Relaxed point defects in Pd2TiMg (Fm-3m)

Each is one defect in a periodic cell, named by the atoms that it adds and removes. Nearby atoms may have rearranged, and its site needn't be the most stable one. Unless it was free, the lattice is the bulk crystal's, which may come from another functional.

One Mg vacancy (Mg15Pd32Ti16), relaxed in r2SCAN:
63
Lattice="-6.301 6.301 -6.301 6.301 6.301 -6.301 6.301 -6.301 -6.301" pbc="T T T"
Pd 4.748 4.747 -17.342
Mg 3.151 3.15 -15.75
Ti 6.301 3.15 -15.75
Ti 3.151 6.3 -15.75
Pd 4.775 4.774 -14.292
Pd 7.855 4.742 -14.153
Pd 4.743 7.854 -14.153
Pd 7.828 1.693 -14.126
Pd 1.693 7.827 -14.126
Ti 3.151 3.15 -12.662
Ti 0.013 0.012 -12.586
Ti 6.288 6.287 -12.586
Mg 3.031 0.093 -12.506
Mg 0.094 3.03 -12.506
Mg 6.208 3.27 -12.506
Mg 3.271 6.207 -12.506
Pd 4.829 1.472 -11.127
Pd 10.909 1.526 -11.072
Pd 1.473 4.828 -11.127
Pd 1.527 10.908 -11.072
Pd 7.86 1.553 -11.046
Pd 1.554 7.859 -11.046
Pd 7.828 -1.527 -10.906
Pd -1.526 7.827 -10.906
Pd 2.097 2.096 -10.503
Pd 4.205 4.204 -10.503
Mg 0.094 0.093 -9.568
Mg 6.208 6.207 -9.568
Mg 3.151 -3.151 -9.449
Ti 6.301 -3.151 -9.449
Ti 3.151 -0.064 -9.449
Mg -3.15 3.15 -9.449
Ti -0.063 3.15 -9.449
Ti 6.365 3.15 -9.449
Ti -3.15 6.3 -9.449
Ti 3.151 6.364 -9.449
Mg 6.208 0.093 -9.329
Mg 0.094 6.207 -9.329
Pd 4.205 2.096 -8.395
Pd 2.097 4.204 -8.395
Pd 4.748 -4.743 -7.851
Pd 7.855 -1.554 -7.856
Pd -4.742 4.747 -7.851
Pd -1.553 7.854 -7.856
Pd 4.775 -1.694 -7.825
Pd 1.473 1.472 -7.771
Pd -1.693 4.774 -7.825
Pd 4.829 4.828 -7.771
Mg 3.271 0.093 -6.391
Mg 6.208 3.03 -6.391
Mg 0.094 3.27 -6.391
Mg 3.031 6.207 -6.391
Ti 3.151 -3.151 -6.298
Ti 6.288 0.012 -6.311
Ti -3.15 3.15 -6.298
Ti 0.013 6.287 -6.311
Ti 3.151 3.15 -6.235
Pd 1.693 -1.527 -4.771
Pd -1.526 1.693 -4.771
Pd 4.743 -1.554 -4.745
Pd 1.554 1.553 -4.74
Pd -1.553 4.742 -4.745
Pd 1.527 1.526 -1.69

One Ti vacancy (Mg16Pd32Ti15), relaxed in r2SCAN:
63
Lattice="-6.301 6.301 -6.301 6.301 6.301 -6.301 6.301 -6.301 -6.301" pbc="T T T"
Pd 4.759 4.759 -14.189
Ti 3.168 3.168 -12.602
Mg 6.301 3.151 -12.602
Mg 3.151 6.301 -12.602
Pd 4.714 1.542 -11.06
Pd 7.888 1.542 -11.06
Pd 1.542 4.714 -11.06
Pd 1.542 7.888 -11.06
Pd 4.759 4.759 -11.015
Pd 1.683 1.683 -10.919
Mg 0 0 -9.623
Mg 6.301 0 -9.452
Ti 6.301 3.133 -9.469
Mg 3.151 3.151 -9.452
Mg 0 6.301 -9.452
Ti 3.133 6.301 -9.469
Ti 3.168 0 -9.434
Ti 9.434 0 -9.434
Ti 0 3.168 -9.434
Ti 0 9.434 -9.434
Pd 4.618 4.618 -7.984
Pd 1.542 -1.542 -7.888
Pd -1.542 1.542 -7.888
Pd 1.542 1.542 -7.888
Pd 4.759 -1.587 -7.843
Pd 7.843 -1.587 -7.843
Pd 4.759 1.587 -7.843
Pd 7.843 1.587 -7.843
Pd -1.587 4.759 -7.843
Pd 1.587 4.759 -7.843
Pd -1.587 7.843 -7.843
Pd 1.587 7.843 -7.843
Mg 6.301 -3.322 -6.301
Ti 3.133 -3.133 -6.301
Ti 0 0 -6.301
Mg 3.151 0 -6.301
Ti 6.301 0 -6.301
Ti -3.133 3.133 -6.301
Ti 3.133 3.133 -6.301
Mg 0 3.151 -6.301
Mg 6.301 3.322 -6.301
Mg -3.322 6.301 -6.301
Ti 0 6.301 -6.301
Mg 3.322 6.301 -6.301
Pd 4.759 -1.587 -4.759
Pd 4.759 1.587 -4.759
Pd -1.587 4.759 -4.759
Pd 1.587 4.759 -4.759
Pd 1.542 -1.542 -4.714
Pd -1.542 1.542 -4.714
Pd 1.542 1.542 -4.714
Pd 4.618 -4.618 -4.618
Pd -4.618 4.618 -4.618
Pd 4.618 4.618 -4.618
Mg 3.151 -3.151 -3.151
Ti 3.168 0 -3.168
Mg -3.151 3.151 -3.151
Ti 0 3.168 -3.168
Mg 3.151 3.151 -3.151
Mg 0 0 -2.979
Pd 1.683 -1.683 -1.683
Pd -1.683 1.683 -1.683
Pd 1.683 1.683 -1.683

One Pd vacancy (Mg16Pd31Ti16), relaxed in r2SCAN:
63
Lattice="-6.301 6.301 -6.301 6.301 6.301 -6.301 6.301 -6.301 -6.301" pbc="T T T"
Pd 4.743 4.743 -17.313
Ti 6.297 3.152 -15.749
Ti 3.152 6.297 -15.749
Pd 4.708 1.561 -14.16
Pd 1.561 4.708 -14.16
Pd 4.731 4.731 -14.182
Ti 3.168 3.168 -12.62
Mg 6.309 3.158 -12.609
Mg 3.158 6.309 -12.609
Ti 6.297 6.297 -12.603
Mg 3.082 0.069 -12.533
Mg 0.069 3.082 -12.533
Pd 4.708 -1.558 -11.041
Pd 4.778 1.575 -11.027
Pd 7.876 1.575 -11.027
Pd 10.975 1.575 -11.027
Pd -1.558 4.708 -11.041
Pd 4.708 4.708 -11.012
Pd 1.575 4.778 -11.027
Pd 1.575 7.876 -11.027
Pd 1.575 10.975 -11.027
Ti 6.297 -3.147 -9.45
Mg 0.069 0.069 -9.52
Mg 3.082 3.082 -9.52
Ti -3.147 6.297 -9.45
Mg 6.294 6.294 -9.459
Ti 3.168 -0.018 -9.434
Mg 6.309 -0.007 -9.444
Ti -0.018 3.168 -9.434
Ti 6.3 3.154 -9.448
Mg -0.007 6.309 -9.444
Ti 3.154 6.3 -9.448
Pd 4.743 -4.711 -7.859
Pd 1.561 -1.558 -7.894
Pd 4.731 -1.58 -7.871
Pd -1.558 1.561 -7.894
Pd 4.708 1.59 -7.894
Pd 7.876 1.575 -7.876
Pd -4.711 4.743 -7.859
Pd -1.58 4.731 -7.871
Pd 1.59 4.708 -7.894
Pd 4.721 4.721 -7.881
Pd 1.575 7.876 -7.876
Pd 1.575 1.575 -7.824
Ti 3.152 -3.147 -6.305
Mg 3.158 -0.007 -6.293
Ti 6.297 -0.001 -6.305
Mg 6.294 3.143 -6.308
Ti -3.147 3.152 -6.305
Mg -0.007 3.158 -6.293
Ti 3.154 3.154 -6.302
Ti -0.001 6.297 -6.305
Mg 3.143 6.294 -6.308
Ti 6.283 6.283 -6.319
Pd 1.575 -1.575 -4.726
Pd -1.575 1.575 -4.726
Pd 1.575 1.575 -4.726
Pd 4.726 1.575 -4.726
Pd 1.575 4.726 -4.726
Mg 3.158 3.158 -3.158
Mg 3.143 -3.143 -3.143
Mg -3.143 3.143 -3.143
Pd 1.575 1.575 -1.627
